Relaxed structures from a DFT study of Ga on Cu's site at the 1/2⟨110⟩ edge dislocation in Cu (Fm-3m)

They can include metastable forms and reference structures, such as a clean host or a free molecule. Learned potentials proposed many of the starting structures, and made any amorphous part.

The defect in the dipole's cell (Cu743Ga), relaxed in PBEsol with the first 502 atoms held:
744
Lattice="39.2928 0 0 0.0652 24.6673 2.1821 0 0 8.7284" pbc="T T T"
Cu 12.999 1.242 0.629
Cu 15.63 1.194 0.639
Cu 18.799 7.198 0.646
Cu 26.096 0.787 0.714
Cu 28.706 0.751 0.716
Cu 31.32 0.75 0.717
Cu 33.928 0.782 0.716
Cu 23.487 0.863 0.704
Cu 36.534 0.855 0.705
Cu 20.872 0.974 0.684
Cu 39.145 0.963 0.687
Cu 18.251 1.096 0.66
Cu 4.413 7.314 0.707
Cu 16.393 7.328 0.745
Cu 6.801 7.376 0.841
Cu 14.007 7.36 0.882
Cu 9.194 7.347 0.952
Cu 11.606 7.337 0.968
Cu 11.69 3.262 1.247
Cu 1.09 3.043 1.344
Cu 19.637 3.057 1.338
Cu 3.714 3.163 1.313
Cu 6.355 3.248 1.277
Cu 14.358 3.248 1.267
Cu 17.007 3.177 1.303
Cu 9.016 3.266 1.251
Cu 25.071 9.005 1.345
Cu 27.552 8.967 1.328
Cu 30.038 8.955 1.322
Cu 32.524 8.962 1.328
Cu 35.009 8.998 1.342
Cu 27.433 2.8 1.384
Cu 30.016 2.782 1.385
Cu 32.599 2.797 1.386
Cu 35.184 2.846 1.381
Cu 22.25 2.94 1.364
Cu 24.846 2.852 1.379
Cu 37.776 2.931 1.367
Cu 22.6 9.085 1.366
Cu 37.483 9.075 1.36
Cu 0.648 9.191 1.385
Cu 20.147 9.207 1.397
Cu 17.708 9.346 1.448
Cu 25.18 15.216 1.362
Cu 34.923 15.206 1.37
Cu 22.742 15.31 1.433
Cu 15.269 9.433 1.52
Cu 20.303 15.45 1.482
Cu 17.848 15.568 1.511
Cu 12.832 9.444 1.587
Cu 10.356 5.27 1.825
Cu 13.034 5.269 1.841
Cu 4.961 5.233 1.935
Cu 15.742 5.24 1.909
Cu 7.671 5.276 1.856
Cu 28.846 17.306 1.912
Cu 31.258 17.299 1.918
Cu 21.044 5.02 2.031
Cu 38.989 5.01 2.039
Cu 2.3 5.124 2.001
Cu 18.425 5.138 1.986
Cu 26.448 17.282 2.005
Cu 33.654 17.268 2.021
Cu 28.745 4.833 2.072
Cu 31.298 4.831 2.073
Cu 23.625 4.925 2.056
Cu 26.189 4.862 2.068
Cu 33.853 4.858 2.071
Cu 36.414 4.918 2.061
Cu 28.811 11.034 2.053
Cu 31.277 11.031 2.054
Cu 33.744 11.046 2.075
Cu 23.883 11.112 2.106
Cu 26.346 11.054 2.075
Cu 36.209 11.102 2.103
Cu 21.429 11.22 2.137
Cu 24.061 17.325 2.143
Cu 18.982 11.357 2.171
Cu 16.533 11.468 2.212
Cu 21.652 17.459 2.234
Cu 27.432 23.404 2.246
Cu 30.076 23.39 2.249
Cu 32.718 23.4 2.246
Cu 24.803 23.457 2.235
Cu 35.344 23.451 2.234
Cu 22.181 23.559 2.213
Cu 19.561 23.681 2.189
Cu 16.947 23.789 2.17
Cu 19.193 17.585 2.266
Cu 14.316 1.224 2.814
Cu 16.941 1.15 2.831
Cu 24.998 6.94 2.784
Cu 27.512 6.899 2.781
Cu 30.03 6.886 2.78
Cu 32.547 6.896 2.782
Cu 35.064 6.934 2.784
Cu 22.495 7.017 2.787
Cu 37.572 7.008 2.784
Cu 0.765 7.115 2.794
Cu 20.02 7.13 2.805
Cu 3.209 7.248 2.841
Cu 25.143 13.148 2.826
Cu 27.597 13.119 2.782
Cu 30.048 13.114 2.764
Cu 32.5 13.112 2.784
Cu 34.956 13.138 2.828
Cu 30.013 0.746 2.898
Cu 24.791 0.82 2.893
Cu 27.4 0.765 2.898
Cu 32.625 0.761 2.899
Cu 35.231 0.814 2.894
Cu 22.18 0.915 2.877
Cu 37.838 0.906 2.879
Cu 19.562 1.036 2.854
Cu 17.591 7.269 2.869
Cu 22.69 13.235 2.871
Cu 20.244 13.369 2.907
Cu 17.794 13.494 2.938
Cu 5.608 7.36 2.953
Cu 15.2 7.36 2.996
Cu 20.692 19.578 3.042
Cu 18.099 19.684 3.009
Cu 12.81 7.347 3.118
Cu 7.995 7.365 3.088
Cu 23.334 19.458 3.099
Cu 10.399 7.336 3.155
Cu 26.039 19.384 3.182
Cu 28.735 19.375 3.229
Cu 31.409 19.37 3.226
Cu 34.108 19.375 3.173
Cu 7.683 3.263 3.444
Cu 10.353 3.264 3.428
Cu 13.026 3.259 3.437
Cu 20.946 2.996 3.534
Cu 39.077 2.984 3.539
Cu 2.4 3.104 3.512
Cu 18.324 3.12 3.504
Cu 5.032 3.214 3.477
Cu 15.685 3.222 3.467
Cu 23.833 9.04 3.537
Cu 26.311 8.982 3.518
Cu 28.795 8.958 3.506
Cu 31.281 8.956 3.506
Cu 33.767 8.975 3.517
Cu 36.248 9.031 3.533
Cu 26.4 15.2 3.506
Cu 28.835 15.202 3.456
Cu 31.267 15.197 3.458
Cu 33.703 15.189 3.514
Cu 26.14 2.821 3.565
Cu 28.725 2.787 3.567
Cu 31.308 2.786 3.568
Cu 33.891 2.817 3.567
Cu 23.549 2.892 3.555
Cu 36.479 2.884 3.558
Cu 21.371 9.142 3.562
Cu 38.715 9.129 3.553
Cu 18.926 9.278 3.602
Cu 36.143 15.245 3.589
Cu 23.96 15.253 3.582
Cu 21.523 15.38 3.643
Cu 14.05 9.445 3.74
Cu 16.489 9.4 3.664
Cu 19.077 15.513 3.68
Cu 16.613 15.611 3.704
Cu 22.108 21.536 3.732
Cu 19.487 21.659 3.703
Cu 16.885 21.76 3.683
Cu 24.745 21.429 3.769
Cu 27.402 21.386 3.801
Cu 30.075 21.38 3.811
Cu 32.746 21.379 3.798
Cu 35.399 21.422 3.766
Cu 9.018 5.274 4.016
Cu 11.693 5.269 4.009
Cu 17.093 5.196 4.133
Cu 6.315 5.265 4.074
Cu 14.385 5.262 4.051
Cu 27.644 17.294 4.13
Cu 30.053 17.308 4.084
Cu 32.459 17.282 4.141
Cu 24.909 4.889 4.246
Cu 35.132 4.884 4.25
Cu 22.338 4.968 4.228
Cu 37.699 4.961 4.234
Cu 0.993 5.065 4.204
Cu 19.741 5.077 4.194
Cu 3.622 5.183 4.154
Cu 27.579 11.041 4.244
Cu 30.044 11.031 4.232
Cu 32.511 11.035 4.245
Cu 27.468 4.844 4.253
Cu 30.021 4.828 4.255
Cu 32.575 4.841 4.255
Cu 25.114 11.077 4.273
Cu 34.978 11.068 4.271
Cu 37.438 11.149 4.3
Cu 22.654 11.16 4.304
Cu 20.205 11.288 4.336
Cu 25.255 17.287 4.257
Cu 34.846 17.277 4.274
Cu 15.642 23.831 4.346
Cu 17.758 11.419 4.373
Cu 15.305 11.501 4.418
Cu 22.862 17.388 4.38
Cu 20.428 17.526 4.438
Cu 26.115 23.425 4.424
Cu 28.753 23.394 4.43
Cu 31.399 23.391 4.43
Cu 34.033 23.419 4.424
Cu 23.492 23.503 4.407
Cu 36.653 23.495 4.406
Cu 20.87 23.62 4.383
Cu 18.253 23.739 4.361
Cu 17.949 17.636 4.453
Cu 20.872 0.974 5.048
Cu 18.251 1.096 5.024
Cu 12.999 1.242 4.993
Cu 15.63 1.194 5.003
Cu 26.254 6.915 4.964
Cu 28.771 6.889 4.962
Cu 31.288 6.888 4.963
Cu 33.806 6.911 4.966
Cu 23.744 6.974 4.967
Cu 36.32 6.966 4.966
Cu 21.253 7.069 4.975
Cu 38.819 7.058 4.969
Cu 1.993 7.179 4.992
Cu 18.799 7.198 5.011
Cu 26.37 13.128 4.984
Cu 28.823 13.116 4.951
Cu 31.274 13.112 4.952
Cu 33.728 13.119 4.987
Cu 23.916 13.183 5.031
Cu 36.183 13.174 5.033
Cu 26.096 0.787 5.079
Cu 28.706 0.751 5.08
Cu 31.32 0.75 5.081
Cu 33.928 0.782 5.08
Cu 23.487 0.863 5.068
Cu 36.534 0.855 5.07
Cu 39.145 0.963 5.051
Cu 4.413 7.314 5.071
Cu 16.393 7.328 5.109
Cu 21.467 13.3 5.072
Cu 19.02 13.436 5.105
Cu 16.565 13.54 5.136
Cu 6.801 7.376 5.206
Cu 14.007 7.36 5.246
Cu 22.005 19.517 5.248
Cu 19.391 19.634 5.205
Cu 16.812 19.727 5.182
Cu 9.194 7.347 5.316
Cu 11.606 7.337 5.332
Cu 24.681 19.411 5.322
Cu 35.464 19.403 5.313
Cu 27.392 19.376 5.395
Cu 30.071 19.374 5.415
Cu 32.754 19.367 5.389
Cu 6.355 3.248 5.641
Cu 14.358 3.248 5.632
Cu 9.016 3.266 5.615
Cu 11.69 3.262 5.612
Cu 30.051 15.202 5.632
Cu 27.433 2.8 5.749
Cu 35.184 2.846 5.746
Cu 22.25 2.94 5.728
Cu 24.846 2.852 5.743
Cu 37.776 2.931 5.731
Cu 1.09 3.043 5.708
Cu 19.637 3.057 5.702
Cu 3.714 3.163 5.677
Cu 17.007 3.177 5.668
Cu 25.071 9.005 5.709
Cu 27.552 8.967 5.693
Cu 30.038 8.955 5.686
Cu 32.524 8.962 5.692
Cu 35.009 8.998 5.707
Cu 22.6 9.085 5.73
Cu 37.483 9.075 5.724
Cu 25.18 15.216 5.727
Cu 27.619 15.199 5.657
Cu 32.484 15.189 5.662
Cu 34.923 15.206 5.734
Cu 30.016 2.782 5.75
Cu 32.599 2.797 5.75
Cu 0.648 9.191 5.75
Cu 20.147 9.207 5.761
Cu 17.708 9.346 5.812
Cu 22.742 15.31 5.798
Cu 20.303 15.45 5.846
Cu 15.269 9.433 5.884
Cu 17.848 15.568 5.875
Cu 23.424 21.477 5.933
Cu 20.795 21.598 5.898
Cu 18.184 21.713 5.874
Cu 12.832 9.444 5.951
Cu 26.071 21.399 5.969
Cu 28.737 21.382 5.991
Cu 31.411 21.378 5.99
Cu 34.075 21.391 5.966
Cu 7.671 5.276 6.22
Cu 10.356 5.27 6.189
Cu 13.034 5.268 6.205
Cu 18.425 5.138 6.35
Cu 4.961 5.233 6.299
Cu 15.742 5.24 6.273
Cu 28.846 17.306 6.276
Cu 31.258 17.299 6.282
Cu 28.745 4.833 6.436
Cu 31.298 4.831 6.437
Cu 23.625 4.925 6.421
Cu 26.189 4.862 6.432
Cu 33.853 4.858 6.435
Cu 36.414 4.918 6.425
Cu 21.044 5.02 6.395
Cu 38.989 5.01 6.403
Cu 2.3 5.124 6.365
Cu 28.811 11.034 6.417
Cu 31.277 11.031 6.418
Cu 33.744 11.046 6.439
Cu 26.346 11.054 6.439
Cu 26.448 17.282 6.369
Cu 33.654 17.268 6.385
Cu 23.883 11.112 6.471
Cu 36.209 11.102 6.468
Cu 21.429 11.22 6.501
Cu 18.982 11.357 6.535
Cu 24.061 17.325 6.507
Cu 16.947 23.789 6.534
Cu 16.533 11.468 6.577
Cu 21.652 17.459 6.599
Cu 19.193 17.585 6.631
Cu 27.432 23.404 6.61
Cu 30.076 23.39 6.613
Cu 32.718 23.4 6.61
Cu 24.803 23.457 6.599
Cu 35.344 23.451 6.598
Cu 22.181 23.559 6.577
Cu 19.561 23.681 6.553
Cu 24.998 6.94 7.148
Cu 27.512 6.899 7.145
Cu 30.03 6.886 7.144
Cu 32.547 6.896 7.146
Cu 35.064 6.934 7.148
Cu 37.572 7.008 7.148
Cu 27.597 13.119 7.146
Cu 30.049 13.114 7.128
Cu 32.5 13.112 7.148
Cu 22.18 0.915 7.241
Cu 37.838 0.906 7.243
Cu 19.562 1.036 7.218
Cu 14.316 1.224 7.178
Cu 16.941 1.15 7.195
Cu 22.495 7.017 7.151
Cu 0.765 7.115 7.157
Cu 20.02 7.13 7.168
Cu 3.209 7.248 7.204
Cu 17.591 7.269 7.233
Cu 25.143 13.148 7.19
Cu 34.956 13.138 7.192
Cu 22.69 13.235 7.235
Cu 30.013 0.746 7.262
Cu 24.791 0.82 7.256
Cu 27.4 0.765 7.262
Cu 32.625 0.761 7.263
Cu 35.231 0.814 7.258
Cu 5.608 7.36 7.316
Cu 20.244 13.369 7.271
Cu 17.794 13.494 7.303
Cu 15.2 7.36 7.36
Cu 20.692 19.578 7.406
Cu 18.099 19.684 7.374
Cu 10.399 7.336 7.519
Cu 12.809 7.347 7.482
Cu 7.995 7.365 7.452
Cu 26.039 19.384 7.546
Cu 34.108 19.375 7.537
Cu 23.334 19.458 7.463
Cu 28.735 19.375 7.593
Cu 31.409 19.37 7.59
Cu 5.032 3.214 7.841
Cu 15.685 3.222 7.83
Cu 7.683 3.263 7.808
Cu 10.353 3.264 7.792
Cu 13.026 3.259 7.801
Cu 28.835 15.202 7.82
Cu 31.267 15.197 7.823
Cu 26.14 2.821 7.929
Cu 28.725 2.787 7.931
Cu 31.308 2.786 7.932
Cu 33.891 2.817 7.931
Cu 23.549 2.892 7.919
Cu 36.479 2.884 7.921
Cu 20.946 2.996 7.898
Cu 39.077 2.984 7.902
Cu 2.4 3.104 7.875
Cu 18.324 3.12 7.868
Cu 23.833 9.04 7.901
Cu 26.311 8.982 7.882
Cu 28.795 8.958 7.869
Cu 31.281 8.956 7.869
Cu 33.767 8.975 7.881
Cu 36.248 9.031 7.896
Cu 21.371 9.142 7.926
Cu 38.715 9.129 7.917
Cu 26.4 15.2 7.871
Cu 33.703 15.189 7.878
Cu 23.96 15.253 7.947
Cu 18.926 9.278 7.965
Cu 16.489 9.4 8.028
Cu 36.143 15.245 7.954
Cu 21.523 15.379 8.007
Cu 19.077 15.513 8.045
Cu 16.885 21.76 8.048
Cu 14.05 9.445 8.104
Cu 16.613 15.611 8.069
Cu 24.745 21.429 8.134
Cu 35.399 21.422 8.13
Cu 22.108 21.536 8.097
Cu 19.487 21.659 8.067
Cu 27.402 21.386 8.165
Cu 30.075 21.38 8.176
Cu 32.746 21.379 8.162
Cu 6.315 5.265 8.438
Cu 9.018 5.274 8.38
Cu 11.693 5.269 8.373
Cu 14.385 5.262 8.414
Cu 30.053 17.308 8.448
Cu 3.622 5.183 8.518
Cu 17.093 5.196 8.497
Cu 27.644 17.294 8.494
Cu 32.459 17.282 8.506
Cu 27.468 4.844 8.616
Cu 30.021 4.828 8.618
Cu 32.575 4.841 8.619
Cu 24.909 4.889 8.609
Cu 35.132 4.884 8.613
Cu 22.338 4.968 8.592
Cu 37.699 4.961 8.597
Cu 0.993 5.065 8.568
Cu 19.741 5.077 8.558
Cu 27.579 11.041 8.608
Cu 30.044 11.031 8.596
Cu 32.511 11.035 8.608
Cu 25.114 11.077 8.637
Cu 34.978 11.068 8.635
Cu 25.255 17.287 8.622
Cu 34.846 17.277 8.638
Cu 37.438 11.149 8.663
Cu 22.654 11.16 8.668
Cu 20.205 11.288 8.699
Cu 17.758 11.419 8.737
Cu 22.862 17.388 8.744
Cu 20.87 23.62 8.748
Cu 18.253 23.739 8.725
Cu 15.642 23.831 8.711
Cu 15.305 11.501 8.782
Cu 20.428 17.526 8.803
Cu 17.949 17.636 8.818
Cu 26.115 23.425 8.789
Cu 28.753 23.394 8.795
Cu 31.399 23.391 8.795
Cu 34.033 23.419 8.789
Cu 23.492 23.503 8.771
Cu 36.653 23.495 8.771
Cu 26.254 6.915 9.328
Cu 28.771 6.889 9.326
Cu 31.288 6.888 9.327
Cu 33.806 6.911 9.329
Cu 23.744 6.974 9.331
Cu 36.32 6.966 9.33
Cu 21.253 7.069 9.338
Cu 38.819 7.058 9.332
Cu 26.37 13.128 9.349
Cu 28.823 13.116 9.315
Cu 31.274 13.112 9.317
Cu 1.993 7.179 9.356
Cu 33.728 13.119 9.352
Cu 23.916 13.183 9.396
Cu 36.183 13.174 9.398
Cu 21.467 13.3 9.436
Cu 19.02 13.436 9.47
Cu 16.565 13.54 9.501
Cu 16.812 19.727 9.546
Cu 22.005 19.517 9.613
Cu 19.391 19.634 9.57
Cu 24.681 19.411 9.687
Cu 35.464 19.403 9.677
Cu 27.392 19.376 9.76
Cu 30.071 19.374 9.78
Cu 32.754 19.367 9.753
Cu 27.619 15.199 10.022
Cu 30.051 15.202 9.997
Cu 32.484 15.189 10.027
Cu 18.184 21.713 10.239
Cu 26.071 21.399 10.334
Cu 34.075 21.391 10.331
Cu 23.424 21.477 10.297
Cu 20.795 21.598 10.263
Cu 28.737 21.382 10.356
Cu 31.411 21.378 10.355
Cu 5.089 1.186 0.642
Cu 7.713 1.242 0.629
Cu 10.354 1.255 0.627
Cu 2.47 1.083 0.664
Cu 3.089 9.328 1.431
Cu 37.36 15.303 1.439
Cu 5.527 9.431 1.499
Cu 0.506 15.44 1.485
Cu 2.961 15.559 1.515
Cu 5.435 15.639 1.539
Cu 15.376 15.644 1.532
Cu 12.895 15.679 1.547
Cu 10.4 9.442 1.607
Cu 7.966 9.454 1.572
Cu 7.923 15.678 1.553
Cu 10.41 15.689 1.556
Cu 38.664 11.207 2.131
Cu 1.818 11.341 2.164
Cu 4.265 11.459 2.204
Cu 36.04 17.32 2.158
Cu 38.453 17.452 2.244
Cu 37.962 23.55 2.214
Cu 1.287 23.671 2.192
Cu 3.899 23.781 2.171
Cu 6.506 23.859 2.157
Cu 9.114 23.895 2.157
Cu 11.728 23.896 2.16
Cu 14.339 23.863 2.161
Cu 6.72 11.519 2.251
Cu 9.175 11.53 2.287
Cu 11.626 11.527 2.291
Cu 14.078 11.518 2.259
Cu 1.621 17.576 2.271
Cu 4.116 17.67 2.275
Cu 6.637 17.73 2.277
Cu 14.191 17.732 2.276
Cu 16.7 17.678 2.273
Cu 9.163 17.756 2.279
Cu 11.677 17.756 2.279
Cu 3.779 1.14 2.835
Cu 6.399 1.222 2.816
Cu 9.031 1.253 2.809
Cu 11.677 1.251 2.809
Cu 1.16 1.023 2.858
Cu 37.407 13.226 2.871
Cu 0.559 13.356 2.906
Cu 3.008 13.483 2.937
Cu 5.469 13.567 2.969
Cu 7.937 13.604 2.997
Cu 10.404 13.611 3.007
Cu 12.87 13.603 2.996
Cu 15.335 13.572 2.969
Cu 0.145 19.568 3.041
Cu 2.734 19.675 3.007
Cu 5.303 19.756 2.985
Cu 7.867 19.803 2.98
Cu 10.422 19.817 2.985
Cu 12.974 19.804 2.989
Cu 15.531 19.761 2.993
Cu 36.805 19.451 3.092
Cu 1.87 9.258 3.587
Cu 4.307 9.388 3.644
Cu 38.578 15.371 3.647
Cu 6.747 9.45 3.72
Cu 1.728 15.502 3.683
Cu 4.193 15.602 3.706
Cu 6.678 15.657 3.722
Cu 9.169 15.684 3.735
Cu 11.656 15.685 3.734
Cu 14.137 15.665 3.722
Cu 38.031 21.528 3.732
Cu 1.356 21.649 3.704
Cu 3.956 21.753 3.681
Cu 6.544 21.827 3.666
Cu 14.297 21.828 3.675
Cu 9.128 21.859 3.669
Cu 11.712 21.859 3.674
Cu 9.184 9.447 3.779
Cu 11.616 9.44 3.786
Cu 0.595 11.273 4.329
Cu 5.203 23.826 4.345
Cu 7.809 23.882 4.339
Cu 10.419 23.898 4.341
Cu 13.033 23.883 4.342
Cu 3.04 11.404 4.364
Cu 5.492 11.496 4.409
Cu 37.241 17.383 4.392
Cu 0.385 17.516 4.444
Cu 5.367 17.703 4.442
Cu 7.907 17.746 4.444
Cu 39.272 23.609 4.384
Cu 2.595 23.728 4.363
Cu 7.949 11.527 4.454
Cu 10.401 11.528 4.475
Cu 12.851 11.525 4.461
Cu 2.864 17.626 4.455
Cu 12.934 17.747 4.459
Cu 15.447 17.709 4.456
Cu 10.421 17.757 4.46
Cu 2.469 1.084 5.029
Cu 5.088 1.188 5.007
Cu 7.713 1.244 4.994
Cu 10.354 1.255 4.991
Cu 38.63 13.289 5.071
Cu 1.782 13.423 5.104
Cu 4.236 13.527 5.134
Cu 6.703 13.585 5.166
Cu 9.173 13.606 5.186
Cu 11.638 13.609 5.187
Cu 14.102 13.592 5.167
Cu 38.129 19.509 5.245
Cu 1.443 19.624 5.205
Cu 4.014 19.724 5.176
Cu 6.585 19.8 5.154
Cu 9.15 19.818 5.162
Cu 11.698 19.813 5.169
Cu 14.252 19.786 5.172
Cu 3.089 9.328 5.795
Cu 37.36 15.303 5.803
Cu 5.526 9.43 5.863
Cu 7.967 9.452 5.937
Cu 0.505 15.44 5.85
Cu 2.958 15.557 5.877
Cu 5.427 15.623 5.894
Cu 15.377 15.644 5.896
Cu 7.93 15.662 5.91
Cu 10.413 15.687 5.917
Cu 12.896 15.679 5.912
Cu 36.717 21.47 5.931
Cu 39.342 21.589 5.899
Cu 2.657 21.706 5.875
Cu 5.25 21.799 5.857
Cu 13.004 21.848 5.856
Cu 15.59 21.799 5.86
Cu 7.837 21.852 5.851
Cu 10.421 21.864 5.855
Cu 10.4 9.441 5.971
Cu 38.664 11.208 6.496
Cu 1.818 11.341 6.528
Cu 36.04 17.319 6.522
Cu 3.899 23.783 6.535
Cu 6.505 23.863 6.523
Cu 9.114 23.897 6.522
Cu 11.727 23.895 6.524
Cu 14.339 23.863 6.525
Cu 4.266 11.457 6.568
Cu 6.721 11.515 6.615
Cu 14.078 11.518 6.624
Cu 38.452 17.452 6.608
Cu 1.618 17.576 6.636
Cu 4.103 17.671 6.641
Ga 6.637 17.734 6.641
Cu 14.192 17.732 6.64
Cu 16.701 17.678 6.637
Cu 9.176 17.756 6.643
Cu 11.681 17.756 6.643
Cu 37.962 23.55 6.577
Cu 1.287 23.671 6.556
Cu 9.175 11.529 6.651
Cu 11.625 11.527 6.655
Cu 1.159 1.024 7.223
Cu 3.779 1.14 7.199
Cu 6.399 1.222 7.181
Cu 9.032 1.253 7.173
Cu 11.678 1.252 7.174
Cu 37.408 13.226 7.235
Cu 0.561 13.358 7.271
Cu 3.01 13.483 7.302
Cu 5.47 13.563 7.333
Cu 15.334 13.572 7.334
Cu 7.936 13.6 7.361
Cu 10.403 13.611 7.372
Cu 12.869 13.604 7.361
Cu 0.145 19.568 7.404
Cu 2.73 19.677 7.375
Cu 5.292 19.773 7.36
Cu 7.877 19.82 7.353
Cu 10.425 19.819 7.352
Cu 12.975 19.804 7.352
Cu 15.531 19.761 7.358
Cu 36.806 19.451 7.457
Cu 1.87 9.259 7.952
Cu 4.307 9.388 8.009
Cu 38.578 15.372 8.012
Cu 1.731 15.505 8.048
Cu 3.951 21.759 8.049
Cu 6.545 21.831 8.034
Cu 14.297 21.828 8.04
Cu 9.134 21.865 8.036
Cu 11.715 21.861 8.038
Cu 6.747 9.45 8.084
Cu 9.184 9.447 8.143
Cu 4.192 15.601 8.076
Cu 6.679 15.649 8.101
Cu 9.171 15.682 8.104
Cu 11.653 15.687 8.099
Cu 14.137 15.666 8.087
Cu 38.031 21.528 8.096
Cu 1.353 21.65 8.069
Cu 11.615 9.441 8.15
Cu 0.596 11.274 8.693
Cu 3.041 11.406 8.73
Cu 39.271 23.61 8.749
Cu 2.592 23.73 8.728
Cu 5.202 23.827 8.709
Cu 7.81 23.884 8.703
Cu 10.422 23.901 8.706
Cu 13.034 23.884 8.706
Cu 5.493 11.497 8.773
Cu 7.948 11.528 8.818
Cu 10.4 11.53 8.84
Cu 12.851 11.526 8.825
Cu 37.241 17.383 8.756
Cu 0.385 17.518 8.809
Cu 2.865 17.629 8.822
Cu 5.368 17.707 8.838
Cu 7.907 17.748 8.839
Cu 12.935 17.748 8.824
Cu 15.447 17.709 8.82
Cu 10.421 17.76 8.827
Cu 38.631 13.289 9.436
Cu 1.784 13.424 9.468
Cu 4.239 13.532 9.501
Cu 6.703 13.589 9.533
Cu 14.102 13.593 9.531
Cu 4.017 19.722 9.545
Cu 6.587 19.791 9.535
Cu 9.149 19.816 9.532
Cu 11.701 19.815 9.534
Cu 14.252 19.787 9.537
Cu 9.169 13.61 9.552
Cu 11.636 13.61 9.551
Cu 38.129 19.509 9.609
Cu 1.44 19.626 9.571
Cu 2.655 21.705 10.24
Cu 5.25 21.794 10.219
Cu 7.839 21.848 10.214
Cu 13.006 21.849 10.221
Cu 15.59 21.799 10.225
Cu 10.423 21.864 10.219
Cu 36.716 21.47 10.295
Cu 39.34 21.59 10.264
